Relaxed structures: Pmn21 Cu2HgSiS4(110) on P42/mnm SnO2(100)

1 cell of Cu2HgSiS4(110) on 4 of SnO2(100), with [001] along [001]; the film is strained by +2.6% and −4.3% in the plane and +1.3% along its normal. The learned potential PET-MAD placed the film on the substrate, for up to three pairs of terminations. DFT then relaxed up to 6 Å on each side of the interface, with the rest of the substrate held and the rest of the film rigid, and the same atoms of each slab alone.

The interface (20 Cu, 10 Hg, 64 O, 40 S, 10 Si and 32 Sn atoms), relaxed in r2SCAN+rVV10:
176
Lattice="6.4097 0 0 0 9.5039 0 0 0 57.6" pbc="T T F"
O 3.204 1.725 6.653
O 6.409 1.725 6.653
O 3.204 6.477 6.653
O 6.409 6.477 6.653
Sn 1.601 2.321 7.688
Sn 4.806 2.321 7.688
Sn 1.601 7.073 7.688
Sn 4.806 7.073 7.688
O 0 3.425 8.547
O 3.205 3.425 8.547
O 0 8.177 8.547
O 3.205 8.177 8.547
O 1.601 0.973 9.205
O 4.806 0.973 9.205
O 1.601 5.725 9.205
O 4.806 5.725 9.205
Sn 3.203 0.005 10.089
Sn 6.408 0.005 10.089
Sn 3.203 4.757 10.089
Sn 6.408 4.757 10.089
O 1.601 3.822 10.997
O 4.806 3.822 10.997
O 1.601 8.574 10.997
O 4.806 8.574 10.997
O 0 1.451 11.549
O 3.205 1.451 11.549
O 0 6.203 11.549
O 3.205 6.203 11.549
Sn 1.602 2.376 12.461
Sn 4.807 2.376 12.461
Sn 1.602 7.128 12.461
Sn 4.807 7.128 12.461
O 0 3.3 13.385
O 3.205 3.3 13.385
O 0 8.052 13.385
O 3.205 8.052 13.385
O 1.602 0.923 13.914
O 4.807 0.923 13.914
O 1.602 5.676 13.914
O 4.807 5.676 13.914
Sn 0 0 14.837
Sn 3.205 0 14.837
Sn 0 4.752 14.837
Sn 3.205 4.752 14.837
O 1.602 3.828 15.761
O 4.807 3.828 15.761
O 1.602 8.58 15.761
O 4.807 8.58 15.761
O 0 1.452 16.29
O 3.205 1.452 16.29
O 0 6.204 16.29
O 3.205 6.204 16.29
Sn 1.602 2.376 17.213
Sn 4.807 2.376 17.213
Sn 1.602 7.128 17.213
Sn 4.807 7.128 17.213
O 0 3.3 18.137
O 3.205 3.3 18.137
O 0 8.052 18.137
O 3.205 8.052 18.137
O 1.602 0.923 18.666
O 4.807 0.923 18.666
O 1.602 5.676 18.666
O 4.807 5.676 18.666
Sn 0 0 19.589
Sn 3.205 0 19.589
Sn 0 4.752 19.589
Sn 3.205 4.752 19.589
O 1.6 3.819 20.515
O 4.808 3.815 20.503
O 1.606 8.579 20.491
O 4.805 8.58 20.494
O 0.002 1.425 21.075
O 3.202 1.426 21.07
O 0.003 6.198 21.06
O 3.201 6.189 21.074
Sn 1.598 2.366 21.979
Sn 4.806 2.358 21.964
Sn 1.609 7.161 21.953
Sn 4.805 7.161 21.953
O 3.21 3.357 22.82
O 0.008 8.124 22.809
O 6.391 3.353 22.861
O 3.206 8.12 22.874
O 4.806 5.796 23.469
O 1.567 5.856 23.54
O 1.619 1.061 23.551
O 4.822 1.071 23.563
Sn 3.171 4.747 24.257
Sn 6.377 4.719 24.345
Sn 0.027 9.419 24.351
Sn 3.24 9.451 24.461
O 1.604 3.968 25.251
O 4.876 8.675 25.327
O 4.713 4.199 25.43
O 1.601 8.796 25.416
S 3.639 1.661 26.892
Hg 1.402 2.462 27.331
Cu 4.269 3.758 27.492
S 6.397 4.398 27.743
S 3.432 8.029 28.245
Si 4.203 0.425 28.614
S 6.358 0.576 28.619
Cu 1.308 8.331 28.745
S 3.124 4.848 29.169
Si 0.995 4.877 29.53
Cu 4.274 6.72 29.904
S 0.151 6.79 29.893
S 3.374 1.187 30.47
Cu 1.078 1.283 30.502
S 0.488 3.47 31.061
Hg 4.359 3.518 31.051
S 3.718 7.444 32.007
Hg 1.244 7.479 32.095
Cu 4.301 0.117 32.326
S 0.168 0.269 32.445
Cu 1.1 4.228 33.092
S 3.377 4.261 33.327
Si 4.236 6.188 33.656
S 6.37 6.097 33.819
S 3.164 0.956 34.135
Si 1.032 0.87 34.307
S 0.173 2.795 34.642
Cu 4.308 2.815 34.872
S 3.374 6.793 35.518
Cu 1.094 6.935 35.625
S 0.486 9.107 35.949
Hg 4.359 9.151 36.016
Hg 1.157 3.454 36.916
S 3.691 3.48 36.974
Cu 4.301 5.651 37.289
S 0.168 5.803 37.408
Cu 1.1 0.259 38.055
S 3.377 0.291 38.29
Si 4.236 2.218 38.619
S 6.37 2.127 38.782
S 3.164 6.49 39.098
Si 1.032 6.404 39.27
S 0.173 8.329 39.605
Cu 4.308 8.349 39.835
S 3.374 2.823 40.481
Cu 1.094 2.966 40.589
S 0.486 5.137 40.912
Hg 4.359 5.182 40.979
Hg 1.157 8.988 41.88
S 3.691 9.014 41.937
Cu 4.301 1.681 42.253
S 0.168 1.833 42.371
Cu 1.1 5.793 43.018
S 3.377 5.825 43.253
Si 4.236 7.752 43.583
S 6.37 7.662 43.745
S 3.164 2.52 44.061
Si 1.032 2.435 44.233
S 0.173 4.36 44.568
Cu 4.308 4.38 44.798
S 3.374 8.357 45.444
Cu 1.094 8.5 45.552
Hg 4.406 1.186 45.849
S 0.493 1.156 45.857
Hg 1.144 5.104 46.832
S 3.683 5.114 46.86
Cu 4.302 7.294 47.317
S 0.18 7.431 47.378
Cu 1.014 1.702 47.997
S 3.305 1.863 48.059
Si 4.176 3.759 48.453
S 6.307 3.628 48.62
Cu 4.568 0.328 49.07
S 3.179 8.085 49.176
Si 1.018 8.089 49.272
S 0.249 0.471 49.736
Cu 1.207 4.892 49.883
S 3.29 4.27 50.327
Hg 4.63 6.353 50.431
S 0.564 6.77 50.913

The strained slab of Pmn21 Cu2HgSiS4(110) alone (20 Cu, 10 Hg, 40 S and 10 Si atoms), relaxed in r2SCAN+rVV10:
80
Lattice="6.4097 0 0 0 9.5039 0 0 0 38.4" pbc="T T F"
S 3.766 1.865 7.23
Hg 1.433 2.297 7.707
S 0.094 4.37 7.814
Cu 4.42 3.746 8.244
S 3.465 8.171 8.443
Si 4.227 0.558 8.889
S 6.393 0.565 8.964
Cu 1.369 8.322 9.087
S 3.112 4.995 9.521
Si 0.975 4.876 9.695
S 0.119 6.777 10.085
Cu 4.253 6.898 10.152
S 3.393 1.226 10.774
Cu 1.109 1.333 10.817
S 0.483 3.517 11.28
Hg 4.361 3.553 11.33
Hg 1.214 7.465 12.303
S 3.701 7.477 12.283
Cu 4.306 0.134 12.585
S 0.173 0.285 12.704
Cu 1.105 4.245 13.351
S 3.382 4.278 13.586
Si 4.241 6.205 13.915
S 6.376 6.114 14.078
S 3.17 0.973 14.394
Si 1.037 0.887 14.566
S 0.178 2.812 14.9
Cu 4.314 2.832 15.13
S 3.38 6.81 15.777
Cu 1.099 6.952 15.884
S 0.491 9.123 16.208
Hg 4.364 9.168 16.275
Hg 1.163 3.471 17.175
S 3.696 3.497 17.233
Cu 4.306 5.668 17.548
S 0.173 5.82 17.667
Cu 1.105 0.276 18.314
S 3.382 0.308 18.549
Si 4.241 2.235 18.878
S 6.376 2.144 19.041
S 3.17 6.507 19.357
Si 1.037 6.421 19.529
S 0.178 8.346 19.863
Cu 4.314 8.366 20.094
S 3.38 2.84 20.74
Cu 1.099 2.983 20.848
S 0.491 5.154 21.171
Hg 4.364 5.199 21.238
Hg 1.163 9.005 22.139
S 3.696 9.031 22.196
Cu 4.306 1.698 22.512
S 0.173 1.85 22.63
Cu 1.105 5.81 23.277
S 3.382 5.842 23.512
Si 4.241 7.769 23.841
S 6.376 7.678 24.004
S 3.17 2.537 24.32
Si 1.037 2.452 24.492
S 0.178 4.377 24.827
Cu 4.314 4.396 25.057
S 3.38 8.374 25.703
Cu 1.099 8.517 25.811
S 0.498 1.173 26.116
Hg 4.412 1.203 26.108
Hg 1.149 5.121 27.091
S 3.688 5.131 27.119
Cu 4.308 7.311 27.576
S 0.185 7.448 27.637
Cu 1.019 1.719 28.256
S 3.31 1.88 28.318
Si 4.181 3.776 28.712
S 6.313 3.645 28.879
Cu 4.574 0.345 29.329
S 3.185 8.102 29.435
Si 1.024 8.106 29.53
S 0.254 0.488 29.995
Cu 1.212 4.909 30.142
S 3.296 4.287 30.586
Hg 4.635 6.37 30.69
S 0.569 6.787 31.172
